Relaxed structures: R-3m Sr3P2O8(0001) on R-3c AlF3(0001)

3 cells of Sr3P2O8(0001) on 4 of AlF3(0001), with [10-10] along [1-210]; the film is strained by +3.2% and +3.2% in the plane and −1.6% along its normal. The learned potential PET-MAD placed the film on the substrate, for up to three pairs of terminations. DFT then relaxed up to 6 Å on each side of the interface, with the rest of the substrate held and the rest of the film rigid, and the same atoms of each slab alone.

The strained slab of R-3m Sr3P2O8(0001) alone (72 O, 18 P and 27 Sr atoms), relaxed in r2SCAN+rVV10:
117
Lattice="-9.5902 0 0 4.7951 -8.3054 0 0 0 30.72" pbc="T T F"
Sr -0.401 -7.471 6.554
Sr -5.204 -4.704 6.555
Sr -0.403 -1.927 6.554
O -5.354 -7.334 6.937
O -2.608 -6.027 6.862
O -0.56 -4.555 6.93
O -7.403 -3.258 6.866
O -5.355 -1.787 6.933
O -2.615 -0.486 6.862
O 1.942 -6.282 6.957
O -2.862 -3.519 6.956
O -7.655 -0.75 6.957
P 2.782 -7.487 7.447
P -2.012 -4.718 7.444
P -6.807 -1.949 7.447
O -0.438 -7.538 8.812
Sr -3.582 -7.413 8.822
O -5.227 -4.774 8.813
Sr 1.202 -4.647 8.822
O -0.438 -2.008 8.812
Sr -3.587 -1.881 8.822
O 2.76 -7.566 8.984
O -2.029 -4.797 8.981
O -6.825 -2.025 8.984
P -0.417 -7.491 10.346
P -5.211 -4.723 10.346
P -0.417 -1.955 10.346
O -1.885 -7.494 10.847
O 0.314 -6.204 10.808
O -6.681 -4.727 10.844
O -4.481 -3.437 10.807
O -1.886 -1.958 10.847
O 0.313 -0.667 10.805
O -4.464 -5.985 10.854
O 0.331 -3.216 10.854
O -4.464 -0.448 10.851
Sr 2.784 -7.48 11.378
Sr -2.011 -4.712 11.378
Sr -6.806 -1.944 11.378
Sr -3.611 -7.48 12.868
Sr 1.184 -4.711 12.868
Sr -3.611 -1.943 12.868
O 1.054 -7.449 13.425
O -1.171 -6.223 13.425
O -5.915 -5.995 13.424
O -3.742 -4.681 13.425
O -5.966 -3.454 13.425
O -1.12 -3.227 13.424
O 1.054 -1.912 13.425
O -1.171 -0.686 13.425
O -5.915 -0.458 13.424
P -0.413 -7.479 13.938
P -5.208 -4.71 13.938
P -0.413 -1.942 13.938
O -3.606 -7.478 15.257
O 1.189 -4.709 15.257
O -3.606 -1.941 15.257
Sr 2.783 -7.479 15.361
Sr -2.012 -4.71 15.361
Sr -6.807 -1.942 15.361
O -0.414 -7.478 15.467
O -5.209 -4.71 15.467
O -0.414 -1.941 15.467
P -3.609 -7.479 16.786
P 1.186 -4.71 16.786
P -3.609 -1.942 16.786
O -5.076 -7.507 17.297
O -2.902 -6.193 17.299
O 1.943 -5.966 17.299
O -0.281 -4.739 17.297
O 1.893 -3.425 17.299
O -2.852 -3.198 17.299
O -5.076 -1.97 17.297
O -2.902 -0.656 17.299
O -7.647 -0.429 17.299
Sr -0.413 -7.48 17.856
Sr -5.208 -4.712 17.856
Sr -0.413 -1.944 17.856
Sr 2.783 -7.48 19.346
Sr -2.013 -4.711 19.346
Sr -6.808 -1.943 19.346
O -2.139 -7.469 19.887
O -4.354 -6.209 19.882
O 0.458 -5.99 19.884
O 2.657 -4.701 19.887
O 0.441 -3.44 19.882
O -4.337 -3.221 19.884
O -2.139 -1.932 19.887
O -4.354 -0.672 19.882
O -9.132 -0.453 19.884
P -3.611 -7.478 20.375
P 1.184 -4.71 20.375
P -3.611 -1.941 20.375
O 2.774 -7.479 21.731
O -2.021 -4.71 21.731
O -6.816 -1.942 21.731
O -3.618 -7.476 21.908
Sr -0.407 -7.478 21.909
Sr -5.202 -4.71 21.909
O 1.177 -4.708 21.908
O -3.618 -1.939 21.908
Sr -0.407 -1.941 21.909
P 2.782 -7.478 23.272
P -2.013 -4.709 23.272
P -6.808 -1.941 23.272
O 1.33 -7.531 23.807
O 3.466 -6.189 23.795
O -1.235 -5.942 23.798
O -3.466 -4.763 23.807
O -1.329 -3.421 23.795
O -6.03 -3.173 23.798
O -8.261 -1.994 23.807
O -6.124 -0.653 23.795
O -1.235 -0.405 23.798
Sr -3.613 -7.481 24.167
Sr 1.182 -4.713 24.167
Sr -3.613 -1.944 24.167

The interface (36 Al, 108 F, 72 O, 18 P and 27 Sr atoms), relaxed in r2SCAN+rVV10:
261
Lattice="-9.5902 0 0 4.7951 -8.3054 0 0 0 56" pbc="T T F"
F 2.425 -6.735 7.3
F 0.027 -2.582 7.3
Al 2.452 -6.866 8.926
Al 0.054 -2.714 8.926
F -4.001 -6.348 9.578
F -1.356 -5.573 9.648
F -6.399 -2.195 9.578
F -3.754 -1.421 9.648
F 3.098 -8.258 9.685
F 0.938 -6.662 9.694
F -6.295 -5.58 9.727
F 0.7 -4.105 9.685
F -1.46 -2.51 9.694
F -8.692 -1.428 9.727
Al -0.079 -5.516 10.724
Al -2.476 -1.363 10.724
Al -4.809 -5.612 10.828
Al -7.207 -1.459 10.828
F -5.352 -6.941 11.835
F -0.512 -6.894 11.798
F 1.435 -5.284 11.773
F -3.366 -5.192 11.761
F -5.726 -4.38 11.758
F -0.906 -4.34 11.839
F -7.749 -2.789 11.835
F -2.909 -2.741 11.798
F -0.963 -1.131 11.773
F -5.763 -1.04 11.761
F -8.123 -0.228 11.758
F -3.304 -0.188 11.839
Al 0.009 -8.269 12.83
Al 2.387 -4.186 12.839
Al -2.388 -4.117 12.83
Al -0.01 -0.033 12.839
F 3.354 -8.067 13.902
F -1.442 -8.03 13.882
F -3.843 -7.209 13.867
F 0.946 -7.163 13.899
F 2.913 -5.56 13.857
F -1.931 -5.532 13.864
F -3.839 -3.878 13.882
F 0.956 -3.914 13.902
F -6.241 -3.057 13.867
F -1.452 -3.01 13.899
F -4.329 -1.379 13.864
F 0.515 -1.407 13.857
Al -2.398 -6.921 14.926
Al 2.398 -6.921 14.926
Al -4.795 -2.768 14.926
Al 0 -2.768 14.926
F -0.957 -6.649 15.966
F 3.839 -6.649 15.966
F -3.354 -5.809 15.966
F 1.441 -5.809 15.966
F -5.28 -4.153 15.966
F -0.485 -4.153 15.966
F -3.354 -2.496 15.966
F 1.441 -2.496 15.966
F -5.752 -1.657 15.966
F -0.957 -1.657 15.966
F -7.677 0 15.966
F -2.882 0 15.966
Al -4.795 -5.537 17.006
Al 0 -5.537 17.006
Al -7.193 -1.384 17.006
Al -2.398 -1.384 17.006
F -4.311 -6.921 18.046
F 0.484 -6.921 18.046
F -6.236 -5.264 18.046
F -1.441 -5.264 18.046
F -3.839 -4.425 18.046
F 0.957 -4.425 18.046
F -6.708 -2.768 18.046
F -1.913 -2.768 18.046
F -8.634 -1.112 18.046
F -3.839 -1.112 18.046
F -6.236 -0.273 18.046
F -1.441 -0.273 18.046
Al -2.398 -4.153 19.086
Al 2.398 -4.153 19.086
Al -4.795 0 19.086
Al 0 0 19.086
F -3.354 -8.033 20.126
F 1.441 -8.033 20.126
F -0.957 -7.194 20.126
F 3.839 -7.194 20.126
F -2.882 -5.537 20.126
F 1.913 -5.537 20.126
F -5.752 -3.88 20.126
F -0.957 -3.88 20.126
F -3.354 -3.041 20.126
F 1.441 -3.041 20.126
F -5.28 -1.384 20.126
F -0.485 -1.384 20.126
Al -2.398 -6.921 21.166
Al 2.398 -6.921 21.166
Al -4.795 -2.768 21.166
Al 0 -2.768 21.166
F -1.921 -8.288 22.223
F -3.852 -6.67 22.187
F 0.968 -6.668 22.235
F -1.415 -5.812 22.225
F 3.341 -5.804 22.182
F -4.303 -4.173 22.172
F 0.51 -4.151 22.194
F -6.232 -2.476 22.215
F -1.472 -2.544 22.199
F -3.839 -1.672 22.223
F -8.639 -1.636 22.215
F -1.938 -0.007 22.232
Al -4.81 -5.562 23.219
Al 0.059 -5.515 23.252
Al -7.181 -1.357 23.286
Al -2.403 -1.419 23.254
F -5.356 -6.998 24.212
F -3.358 -5.282 24.229
F -5.717 -4.422 24.223
F -0.87 -1.217 24.191
F 1.493 -5.213 24.286
F -0.913 -4.397 24.283
F -2.967 -2.806 24.331
F -7.728 -2.742 24.268
F -5.717 -1.03 24.262
F -0.475 -6.827 24.373
F -3.36 -0.357 24.363
F -8.134 -0.207 24.379
Al -2.362 -4.2 25.247
Al -0.049 -0.056 25.318
Al 0.008 -8.194 25.367
Al -7.077 -4.055 25.351
F -1.663 -0.334 26.236
F 2.965 -5.486 26.333
F -6.221 -2.975 26.294
F -1.466 -2.966 26.289
F 1.203 -7.243 26.378
F 0.972 -3.96 26.417
F 0.607 -1.345 26.446
F -4.808 -7.13 26.599
F -2.528 -5.154 26.574
F -5.764 -0.186 26.652
Al 2.907 -7.07 27.009
Al 0.001 -2.785 27.17
F 2.872 -7.056 28.639
F -0.251 -2.892 28.763
Sr 3.579 -6.415 31.087
Sr -1.209 -3.658 31.11
Sr -5.968 -0.835 31.097
O -3.774 -7.839 31.386
O -1.041 -6.51 31.427
O 1.04 -5.089 31.395
O -5.83 -3.773 31.396
O -3.781 -2.302 31.396
O -1.027 -1.005 31.415
O -3.532 -4.806 31.537
O -8.305 -2.032 31.53
O 1.224 -7.602 31.552
P 0.397 -6.37 31.988
P -4.402 -3.604 31.972
P 0.411 -0.834 31.97
Sr -2.783 -6.472 33.36
O 3.569 -6.283 33.359
Sr 2.052 -3.691 33.352
O -1.232 -3.485 33.366
Sr -2.744 -0.94 33.359
O -6.031 -0.735 33.353
O 0.347 -6.245 33.522
O -4.469 -3.5 33.51
O 0.36 -0.72 33.508
P 3.59 -6.353 34.888
P -1.204 -3.579 34.893
P -5.999 -0.813 34.883
O 2.866 -7.645 35.346
O -1.932 -4.872 35.343
O -6.724 -2.104 35.345
O -1.945 -7.862 35.419
O -4.522 -6.353 35.364
O 2.847 -5.094 35.417
O 0.274 -3.581 35.363
O -1.946 -2.323 35.431
O -4.522 -0.814 35.355
Sr 0.4 -6.369 35.917
Sr -4.395 -3.6 35.917
Sr 0.4 -0.832 35.917
Sr -2.797 -6.367 37.407
Sr 1.998 -3.599 37.407
Sr -2.797 -0.83 37.407
O -0.489 -7.852 37.965
O 4.357 -7.623 37.964
O 2.132 -6.398 37.964
O -5.284 -5.083 37.965
O -0.438 -4.854 37.964
O -2.663 -3.629 37.964
O -0.489 -2.315 37.965
O -5.233 -2.086 37.964
O -7.459 -0.861 37.964
P 3.598 -6.367 38.477
P -1.197 -3.599 38.477
P -5.992 -0.831 38.477
O -2.793 -6.37 39.796
O 2.002 -3.602 39.796
O -2.793 -0.834 39.796
Sr 0.401 -6.367 39.901
Sr -4.394 -3.599 39.901
Sr 0.401 -0.83 39.901
O 3.598 -6.367 40.006
O -1.197 -3.598 40.006
O -5.992 -0.83 40.006
P -2.795 -6.368 41.325
P 2 -3.6 41.325
P -2.795 -0.831 41.325
O 1.242 -7.881 41.837
O -3.504 -7.652 41.839
O -1.328 -6.338 41.839
O -3.553 -5.112 41.837
O 1.291 -4.883 41.839
O -6.124 -3.57 41.839
O 1.242 -2.344 41.837
O -3.504 -2.115 41.839
O -1.328 -0.801 41.839
Sr 3.597 -6.369 42.396
Sr -1.199 -3.6 42.396
Sr -5.994 -0.832 42.396
Sr 0.4 -6.367 43.886
Sr -4.395 -3.599 43.886
Sr 0.4 -0.83 43.886
O 2.727 -7.856 44.422
O -2.052 -7.637 44.427
O -4.267 -6.378 44.423
O -2.068 -5.088 44.422
O 2.743 -4.868 44.427
O 0.528 -3.609 44.423
O -6.863 -2.319 44.422
O -2.052 -2.1 44.427
O -4.267 -0.841 44.423
P -2.796 -6.366 44.914
P 2 -3.598 44.914
P -2.796 -0.829 44.914
O 0.396 -6.359 46.271
O -4.399 -3.591 46.271
O 0.396 -0.822 46.271
O -2.798 -6.359 46.448
Sr 3.602 -6.373 46.449
Sr -1.193 -3.604 46.449
O 1.998 -3.591 46.448
Sr -5.989 -0.836 46.449
O -2.798 -0.822 46.448
P 0.401 -6.366 47.812
P -4.394 -3.598 47.812
P 0.401 -0.829 47.812
O 4.424 -7.903 48.346
O -0.277 -7.655 48.337
O 1.859 -6.314 48.335
O -0.371 -5.134 48.346
O -5.072 -4.887 48.337
O -2.936 -3.546 48.335
O -5.166 -2.366 48.346
O -0.277 -2.119 48.337
O -7.731 -0.777 48.335
Sr -2.799 -6.366 48.706
Sr 1.996 -3.597 48.706
Sr -2.799 -0.829 48.706
